Relaxed surfaces of BaLaPd2 (Pbcm)

Miller indices refer to the conventional cell with roughly a = 8.4 Å, b = 11.5 Å, c = 4.7 Å. A slab's termination, or an adsorbate's site, needn't be the most stable one. Unless it was free, the lattice is the bulk crystal's, which may come from another functional.

A (010) slab (4 Ba, 4 La and 8 Pd atoms), relaxed in r2SCAN:
16
Lattice="4.6491 0 0 0 8.397 0 0 0 24.7084" pbc="T T F"
Ba 1.162 1.003 7.753
La 1.162 5.203 8.01
Pd 3.487 6.993 8.62
Pd 3.487 3.422 8.659
Pd 1.162 7.034 10.331
Pd 1.162 3.385 10.46
Ba 3.487 1.04 10.986
La 3.487 5.204 11.083
La 1.162 3.193 13.626
Ba 1.162 7.357 13.722
Pd 3.487 5.012 14.248
Pd 3.487 1.363 14.377
Pd 1.162 4.975 16.049
Pd 1.162 1.404 16.088
La 3.487 3.194 16.699
Ba 3.487 7.394 16.955

A (211) slab (16 Ba, 16 La and 32 Pd atoms), relaxed in r2SCAN:
64
Lattice="12.4614 0 0 -3.4689 12.0387 0 0 0 26.3591" pbc="T T F"
Ba 1.117 5.719 8.21
Ba 6.451 8.878 8.161
Pd -0.513 9.122 8.265
Pd 8.539 0.015 8.368
La -0.649 11.939 8.409
La 8.185 2.818 8.545
Pd 1.489 2.495 8.632
Pd 6.679 5.392 8.597
Ba 2.624 9.671 8.888
La 11.465 0.667 9.022
Ba 9.746 6.579 8.963
Pd 9.404 10.097 9.038
Pd 5.733 0.924 9.117
La 4.401 3.518 9.159
Pd 11.118 3.567 9.433
Pd 4.151 6.524 9.421
Pd 1.328 0.091 10.906
Pd 6.8 3.032 11.07
Pd 4.923 8.606 11.239
Pd -0.326 5.697 11.298
Ba -0.672 9.001 11.322
La 1.057 3.073 11.398
La 6.417 5.991 11.412
Ba 4.69 12.01 11.387
Pd 11.259 1.139 11.938
Ba 8.027 9.704 11.948
La 9.739 3.772 12.047
Pd 4.077 4.04 12.024
La 2.636 6.669 12.001
Ba 4.412 0.697 12.061
Pd 9.479 6.685 12.283
Pd 2.485 9.636 12.33
Pd -0.43 3.053 14.029
Pd 5.037 6.004 14.076
Pd -2.023 8.648 14.335
La 4.777 8.917 14.313
Ba -2.358 11.992 14.298
Ba 6.489 2.985 14.411
La -0.582 6.019 14.358
Pd 3.257 11.549 14.421
La 8.099 6.698 14.947
Ba 9.826 0.679 14.972
Ba 2.727 3.688 15.037
La 0.998 9.615 14.961
Pd 9.593 4.083 15.12
Pd 2.38 6.992 15.061
Pd 7.716 9.657 15.289
Pd 4.196 0.559 15.453
Pd 10.365 6.165 16.938
Pd 3.398 9.122 16.926
La -2.346 9.171 17.2
Pd 8.783 11.765 17.242
Pd 5.112 2.591 17.321
La 3.051 12.021 17.337
Ba 4.77 6.11 17.396
Ba -0.569 3.018 17.472
Pd 0.565 10.194 17.727
Pd 7.837 7.296 17.762
La 6.331 9.871 17.814
La 2.704 0.75 17.95
Pd 9.445 0.635 17.991
Pd 2.568 3.567 18.094
Ba 0.938 6.97 18.15
Ba 8.065 3.811 18.199

A (110) slab (8 Ba, 8 La and 16 Pd atoms), relaxed in r2SCAN:
32
Lattice="4.6491 0 0 0 14.2892 0 0 0 29.245" pbc="T T F"
Ba 3.487 11.278 8.035
Pd 3.487 0.098 8.722
La 1.162 1.758 9.398
Ba 3.487 5.845 9.351
Pd 1.162 12.916 9.582
Pd 3.487 8.899 10.284
Pd 3.487 2.535 11.053
Pd 1.162 7.373 11.091
La 1.162 10.435 11.283
La 3.487 13.661 11.442
Pd 1.162 1.085 12.314
Ba 1.162 4.481 12.641
La 3.487 7.876 13.07
Pd 3.487 10.953 13.156
Pd 1.162 9.41 14.26
Ba 3.487 2.013 14.553
Ba 1.162 12.79 14.692
Pd 3.487 5.393 14.985
Pd 1.162 3.85 16.089
La 1.162 6.928 16.175
Ba 3.487 10.322 16.604
Pd 3.487 13.719 16.931
La 1.162 1.142 17.803
La 3.487 4.368 17.962
Pd 3.487 7.43 18.154
Pd 1.162 12.268 18.192
Pd 1.162 5.904 18.961
Pd 3.487 1.887 19.663
La 3.487 13.045 19.847
Ba 1.162 8.958 19.894
Pd 1.162 0.417 20.522
Ba 1.162 3.525 21.21

A (001) slab (12 Ba, 12 La and 24 Pd atoms), relaxed in r2SCAN:
48
Lattice="8.397 0 0 0 11.5617 0 0 0 27.4227" pbc="T T F"
Ba 1.099 4.292 7.684
Ba 7.298 10.073 7.684
Pd 6.646 1.873 8.029
Pd 1.751 7.654 8.029
Pd 3.667 1.709 8.095
Pd 4.73 7.49 8.095
La 5.134 4.342 8.159
La 3.263 10.123 8.159
Ba 1.015 1.29 10.126
Ba 7.382 7.071 10.126
Pd 7.083 3.771 10.165
Pd 1.314 9.552 10.165
Pd 3.317 3.799 10.256
Pd 5.08 9.58 10.256
La 5.213 1.227 10.374
La 3.184 7.007 10.374
Ba 1.021 4.426 12.512
Ba 7.376 10.207 12.512
Pd 3.347 1.893 12.603
Pd 7.058 2.035 12.558
La 5.213 4.451 12.553
Pd 5.05 7.673 12.603
Pd 1.339 7.816 12.558
La 3.184 10.232 12.553
Pd 3.347 3.888 14.819
Pd 5.05 9.669 14.819
La 5.213 1.33 14.87
Ba 1.021 1.355 14.91
Pd 7.058 3.746 14.865
La 3.184 7.111 14.87
Ba 7.376 7.135 14.91
Pd 1.339 9.527 14.865
La 5.213 4.554 17.048
La 3.184 10.335 17.048
Pd 3.317 1.982 17.166
Pd 5.08 7.763 17.166
Pd 7.083 2.01 17.258
Ba 1.015 4.491 17.297
Pd 1.314 7.791 17.258
Ba 7.382 10.272 17.297
La 5.134 1.439 19.263
Pd 3.667 4.072 19.328
La 3.263 7.22 19.263
Pd 4.73 9.853 19.328
Pd 6.646 3.908 19.393
Pd 1.751 9.688 19.393
Ba 1.099 1.489 19.739
Ba 7.298 7.27 19.739

A (120) slab (12 Ba, 12 La and 24 Pd atoms), relaxed in r2SCAN:
48
Lattice="4.6491 0 0 0 20.389 0 0 0 29.9616" pbc="T T F"
Ba 3.487 14.083 8.3
Pd 3.487 17.213 8.363
La 1.162 18.882 8.555
Ba 3.487 5.681 9.381
Pd 3.487 8.77 9.368
Pd 1.162 16.051 9.528
La 1.162 10.48 9.572
Pd 3.487 19.919 10.103
Ba 1.162 1.981 10.628
Pd 1.162 7.544 10.61
Pd 3.487 11.659 10.952
La 3.487 17.163 11.244
Pd 1.162 19.001 11.686
Ba 1.162 13.922 11.915
La 3.487 8.737 12.201
Pd 3.487 3.685 12.348
Pd 1.162 10.642 12.568
La 1.162 5.525 12.878
Ba 3.487 0.263 13.323
Pd 1.162 2.663 13.929
Pd 3.487 15.527 13.936
Pd 3.487 6.667 14.528
Ba 3.487 12.211 14.468
La 1.162 17.337 14.48
Pd 1.162 14.443 15.434
La 3.487 3.772 15.482
Ba 1.162 8.899 15.494
Pd 1.162 5.582 16.026
Pd 3.487 18.447 16.033
Ba 1.162 0.457 16.638
La 3.487 15.585 17.084
Pd 3.487 10.468 17.393
Pd 1.162 17.425 17.614
La 1.162 12.373 17.761
Ba 3.487 7.188 18.047
Pd 3.487 2.109 18.275
La 1.162 3.947 18.717
Pd 1.162 9.451 19.009
Ba 3.487 19.128 19.334
Pd 3.487 13.565 19.352
Pd 1.162 1.191 19.859
Pd 3.487 5.058 20.434
La 3.487 10.629 20.39
Pd 1.162 12.34 20.594
Ba 1.162 15.428 20.581
La 3.487 2.227 21.407
Pd 1.162 3.897 21.598
Ba 1.162 7.026 21.662

A (100) slab (8 Ba, 8 La and 16 Pd atoms), relaxed in r2SCAN:
32
Lattice="4.6491 0 0 0 11.5617 0 0 0 30.4752" pbc="T T F"
Ba 3.487 6.769 7.843
Ba 1.162 10.574 7.843
Pd 1.162 2.074 8.489
Pd 3.487 3.707 8.489
Pd 1.162 7.662 9.995
Pd 3.487 9.68 9.995
La 3.487 1.342 10.201
La 1.162 4.438 10.201
La 3.487 7.124 11.907
La 1.162 10.218 11.907
Pd 1.162 1.865 12.019
Pd 3.487 3.916 12.019
Pd 1.162 7.799 13.718
Pd 3.487 9.543 13.718
Ba 3.487 1.328 14.274
Ba 1.162 4.453 14.274
Ba 3.487 7.108 16.201
Ba 1.162 10.234 16.201
Pd 1.162 2.019 16.757
Pd 3.487 3.762 16.757
Pd 1.162 7.646 18.456
Pd 3.487 9.697 18.456
La 3.487 1.344 18.569
La 1.162 4.437 18.569
La 3.487 7.123 20.274
La 1.162 10.219 20.274
Pd 1.162 1.882 20.481
Pd 3.487 3.899 20.481
Pd 1.162 7.855 21.986
Pd 3.487 9.488 21.986
Ba 3.487 0.988 22.632
Ba 1.162 4.793 22.632

A (111) slab (12 Ba, 12 La and 24 Pd atoms), relaxed in r2SCAN:
48
Lattice="9.5981 0 0 2.2519 12.2562 0 0 0 27.4452" pbc="T T F"
La 3.779 0.575 8.169
Pd 3.008 3.37 8.588
Ba 9.013 3.288 8.779
La 2.293 6.002 9.206
Pd 10.587 8.509 9.33
Pd 1.326 0.832 9.41
Pd 5.458 2.194 9.551
Ba 10.129 11.634 9.574
Ba 7.096 8.697 9.678
Pd 9.156 6.158 10.323
Pd 3.774 8.006 10.687
Pd 6.746 11.928 10.735
Ba 5.847 5.187 10.817
La 2.814 2.503 11.258
La 4 10.94 11.492
Pd 9.641 1.518 11.774
La 10.669 8.18 12.05
Pd 2.675 5.524 12.064
Ba 6.566 1.584 12.63
La 9.493 4.55 12.836
Pd 7.967 7.121 12.798
Pd 10.912 11.189 12.86
Pd 3.439 0.631 13.378
Ba 7.67 10.256 13.619
Ba 4.771 7.508 13.826
Pd 6.75 4.877 14.067
La 0.695 0.958 14.609
Pd 1.528 6.575 14.585
Pd 4.474 10.643 14.647
Ba 3.623 3.923 14.816
La 1.771 9.584 15.395
Pd 9.765 12.24 15.382
Pd 10.146 3.99 15.671
La 8.44 6.824 15.953
La 7.374 3.004 16.188
Ba 4.342 0.32 16.629
Pd 5.694 5.836 16.71
Pd 8.666 9.758 16.758
Pd 3.285 11.606 17.122
Ba 5.345 9.067 17.767
Pd 4.731 3.313 17.894
Ba 2.311 6.129 17.872
Pd 8.862 4.675 18.035
Pd 1.853 9.255 18.115
La 10.148 11.761 18.239
Ba 1.176 2.22 18.666
Pd 7.181 2.137 18.858
La 6.409 4.933 19.276

A (230) slab (16 Ba, 16 La and 32 Pd atoms), relaxed in r2SCAN with the first 22 atoms held:
64
Lattice="4.6491 0 0 0 34.1947 0 0 0 28.3068" pbc="T T F"
Pd 1.162 11.144 11.889
Pd 1.162 20.056 12.223
Pd 1.162 28.758 12.195
Pd 3.487 32.696 13.244
Pd 3.487 23.994 13.273
Pd 3.487 7.414 13.578
Pd 3.487 15.948 13.734
La 3.487 20.999 13.844
Ba 3.487 3.961 13.885
Ba 3.487 12.495 13.872
La 3.487 29.639 13.927
Ba 1.162 0.593 14.422
La 1.162 9.11 14.379
Ba 1.162 26.253 14.435
La 1.162 17.749 14.463
Pd 1.162 22.801 14.573
Pd 1.162 31.334 14.729
Pd 1.162 14.754 15.034
Pd 1.162 6.052 15.063
Pd 3.487 9.99 16.112
Pd 3.487 18.692 16.083
Pd 3.487 27.605 16.417
Ba 3.487 6.668 7.936
Pd 3.487 1.012 8.337
Ba 3.487 32.011 8.268
Pd 3.487 9.823 8.364
La 1.162 2.764 8.735
La 1.162 11.472 8.835
Pd 1.162 8.49 9.363
Pd 1.162 33.908 9.451
Pd 3.487 3.825 10.247
Pd 3.487 12.282 10.52
Ba 3.487 26.917 10.818
Ba 3.487 18.33 10.886
Pd 3.487 21.461 11.043
Pd 3.487 30.084 10.978
La 3.487 0.803 11.141
La 3.487 9.36 11.188
Ba 1.162 5.995 11.481
Ba 1.162 14.584 11.589
La 1.162 23.119 11.619
La 1.162 31.773 11.6
Pd 1.162 2.661 11.732
Pd 3.487 1.893 16.574
La 3.487 6.975 16.707
La 3.487 15.629 16.688
Ba 3.487 24.165 16.718
Ba 3.487 32.754 16.825
La 1.162 29.388 17.118
La 1.162 3.751 17.166
Pd 1.162 8.665 17.329
Pd 1.162 17.287 17.264
Ba 1.162 20.418 17.421
Ba 1.162 11.832 17.489
Pd 1.162 26.466 17.787
Pd 1.162 0.728 18.06
Pd 3.487 4.84 18.855
Pd 3.487 30.258 18.944
La 3.487 27.276 19.472
La 3.487 1.79 19.572
Pd 1.162 28.925 19.943
Pd 1.162 3.541 19.97
Ba 1.162 6.737 20.039
Ba 1.162 32.08 20.371

A (210) slab (12 Ba, 12 La and 24 Pd atoms), relaxed in r2SCAN with the first 24 atoms held:
48
Lattice="4.6491 0 0 0 24.6008 0 0 0 30.5064" pbc="T T F"
Pd 3.487 0.504 12.659
Pd 3.487 19.104 12.704
Pd 3.487 13.123 13.168
Pd 3.487 6.887 13.299
Pd 1.162 23.446 13.261
Pd 1.162 17.21 13.392
Pd 1.162 5.228 13.901
Pd 1.162 11.229 13.856
Ba 1.162 1.971 14.732
La 1.162 14.257 14.662
Ba 1.162 20.415 14.714
La 1.162 8.149 14.777
La 3.487 11.317 15.729
La 3.487 5.209 15.845
Ba 3.487 17.494 15.774
Ba 3.487 23.651 15.793
Pd 3.487 14.238 16.605
Pd 3.487 8.237 16.65
Pd 3.487 2.255 17.115
Pd 1.162 12.579 17.207
Pd 3.487 20.62 17.245
Pd 1.162 6.343 17.338
Pd 1.162 0.362 17.802
Pd 1.162 18.962 17.848
Ba 3.487 20.696 7.989
Pd 3.487 17.767 9.47
Pd 3.487 23.556 9.512
Pd 1.162 21.9 9.873
Pd 1.162 16.179 10.069
La 1.162 0.325 10.737
Ba 1.162 13.123 10.739
La 1.162 19.016 10.808
Ba 3.487 4.12 11.826
La 3.487 16.121 11.929
La 3.487 22.067 11.882
Ba 3.487 9.762 11.956
La 1.162 3.345 18.578
Ba 1.162 9.703 18.551
La 1.162 22 18.624
Ba 1.162 15.346 18.68
La 3.487 0.45 19.699
Ba 3.487 6.343 19.767
La 3.487 19.14 19.769
Pd 3.487 3.287 20.437
Pd 3.487 22.166 20.633
Pd 1.162 1.699 21.036
Pd 1.162 20.511 20.994
Ba 1.162 23.371 22.518

A (201) slab (16 Ba, 16 La and 32 Pd atoms), relaxed in r2SCAN:
64
Lattice="11.5617 0 0 0 12.5286 0 0 0 27.2115" pbc="T T F"
Ba 10.214 9.89 8.006
Ba 1.433 6.682 8.111
La 1.333 0.612 8.172
Pd 10.022 0.714 8.3
Pd 1.875 10.347 8.263
La 10.176 3.669 8.417
Pd 1.575 3.481 8.707
Pd 9.718 6.593 8.718
Ba 7.118 12.145 9.47
Pd 3.763 12.254 9.514
Ba 4.528 8.865 9.566
La 4.376 2.729 9.676
Pd 7.611 2.853 9.7
La 7.11 5.704 9.848
Pd 7.86 8.581 9.947
Pd 3.866 5.59 10.048
Pd 1.973 1.483 10.963
Pd 9.661 4.502 11.164
Ba 1.302 10.535 11.241
Ba 10.274 1.163 11.345
La 1.261 4.421 11.431
Pd 1.929 7.308 11.443
La 10.277 7.444 11.418
Pd 9.515 10.373 11.388
Pd 3.773 3.173 12.541
Pd 7.673 6.221 12.682
Ba 4.424 12.292 12.702
Ba 7.104 2.896 12.833
La 7.093 9.147 12.803
La 4.478 6.113 12.854
Pd 3.882 8.998 12.892
Pd 7.792 12.058 12.904
Pd 2.011 4.741 14.308
Pd 9.663 7.801 14.32
Ba 1.323 1.375 14.378
La 1.312 7.652 14.409
La 10.259 10.686 14.357
Ba 10.205 4.508 14.509
Pd 1.893 10.579 14.53
Pd 9.554 1.098 14.67
Pd 3.734 6.426 15.823
La 4.496 9.355 15.793
Pd 7.71 9.491 15.769
La 7.042 12.378 15.78
Ba 4.493 3.108 15.866
Ba 7.083 6.264 15.97
Pd 3.88 12.297 16.048
Pd 7.754 2.788 16.248
Pd 9.646 11.209 17.163
Pd 2.079 8.218 17.264
La 1.33 11.095 17.364
Pd 1.83 1.418 17.512
La 10.157 1.542 17.535
Ba 10.309 7.934 17.645
Pd 9.544 4.546 17.697
Ba 1.337 4.654 17.742
Pd 7.356 0.79 18.504
Pd 3.937 10.207 18.494
La 4.395 0.602 18.794
Pd 4.241 3.556 18.911
Pd 7.656 6.452 18.949
La 7.114 3.658 19.039
Ba 7.214 10.117 19.1
Ba 4.433 6.909 19.206

A (130) slab (12 Ba, 12 La and 24 Pd atoms), relaxed in r2SCAN with the first 20 atoms held:
48
Lattice="4.6491 0 0 0 27.7175 0 0 0 27.0573" pbc="T T F"
Pd 3.487 9.932 11.403
La 1.162 11.792 11.644
La 3.487 18.734 11.911
Pd 1.162 20.594 12.152
Pd 3.487 25.732 12.431
La 1.162 27.67 12.571
Ba 3.487 6.741 12.756
Pd 3.487 13.162 13.022
Pd 1.162 9.092 13.234
Ba 1.162 15.668 13.434
Ba 3.487 22.49 13.623
Pd 3.487 1.349 13.824
Pd 1.162 24.996 14.035
Ba 1.162 3.7 14.302
La 3.487 10.488 14.486
Pd 1.162 12.426 14.626
Pd 3.487 17.564 14.905
La 1.162 19.424 15.147
La 3.487 26.366 15.413
Pd 1.162 0.508 15.655
La 1.162 4.25 8.289
Pd 3.487 2.521 8.372
Ba 3.487 27.208 9.043
Pd 3.487 18.283 9.104
La 1.162 20.017 9.096
Pd 3.487 5.579 9.585
Ba 1.162 8.138 9.759
Ba 3.487 15.149 9.781
Pd 1.162 1.535 9.852
Pd 1.162 17.326 10.509
Pd 3.487 21.32 10.457
Ba 1.162 23.796 10.788
La 3.487 2.947 11.163
Pd 1.162 4.952 11.166
Pd 3.487 5.488 15.891
La 1.162 7.494 15.894
Ba 3.487 14.362 16.269
Pd 3.487 20.832 16.548
Pd 1.162 16.838 16.6
Pd 3.487 8.905 17.205
Ba 3.487 2.302 17.299
Ba 1.162 23.009 17.277
Pd 1.162 4.862 17.472
Ba 1.162 10.95 18.014
La 3.487 18.141 17.961
Pd 1.162 19.875 17.953
Pd 1.162 7.919 18.685
La 3.487 6.19 18.768

A (221) slab (16 Ba, 16 La and 32 Pd atoms), relaxed in r2SCAN:
64
Lattice="12.5286 0 0 -5.6279 13.1343 0 0 0 26.3792" pbc="T T F"
Ba -0.276 10.74 8.172
Pd 3.898 0.48 8.329
Ba 7.331 1.183 8.376
La 5.959 10.912 8.447
La 0.949 1.164 8.513
Pd -3.719 11.635 8.591
Pd 10.627 0.513 8.737
Pd 3.077 11.45 8.973
Ba 5.953 6.664 9.639
Pd 2.498 6.277 9.734
Ba 4.061 3.31 9.755
La -0.31 6.628 9.911
La 10.427 3.229 9.96
Pd 0.824 3.798 9.988
Pd 9.337 5.934 9.971
Pd 7.462 3.78 10.384
Pd 7.092 12.356 10.701
Ba -3.515 9.096 10.815
La 2.652 9.108 10.83
Pd 5.579 9.782 11.021
Pd 1.241 12.113 11.021
Pd -0.254 9.473 11.197
Ba -1.946 12.672 11.205
La 4.166 12.673 11.368
Pd -0.965 4.936 12.22
Pd 5.678 4.599 12.486
La 6.816 1.833 12.589
Ba 0.528 1.874 12.592
Pd 9.749 2.474 12.736
Ba 2.335 5.335 12.709
La 8.618 5.276 12.76
Pd 3.898 2.443 13.041
Pd 3.907 10.52 13.338
La -0.812 7.687 13.619
Pd -1.943 10.489 13.643
Ba 5.47 7.627 13.67
La 0.99 11.13 13.79
Ba 7.278 11.089 13.787
Pd 2.128 8.364 13.894
Pd 8.771 8.026 14.16
La 3.639 0.289 15.012
Ba 9.752 0.29 15.174
Pd 8.06 3.489 15.182
Pd 6.564 0.849 15.359
Pd 2.226 3.181 15.358
La 5.154 3.855 15.549
Ba -1.208 3.866 15.565
Pd 0.713 0.606 15.678
Pd 0.343 9.183 15.996
Pd -1.532 7.029 16.408
Pd 6.982 9.165 16.392
La -2.621 9.733 16.419
La 8.116 6.334 16.469
Pd 5.307 6.686 16.645
Ba 3.744 9.652 16.624
Ba 1.852 6.299 16.74
Pd 4.729 1.513 17.406
Pd -2.822 12.449 17.642
Pd 11.525 1.327 17.788
La 1.847 2.051 17.932
La 6.856 11.799 17.867
Ba 0.475 11.78 18.003
Pd 3.907 12.482 18.051
Ba 8.081 2.222 18.208
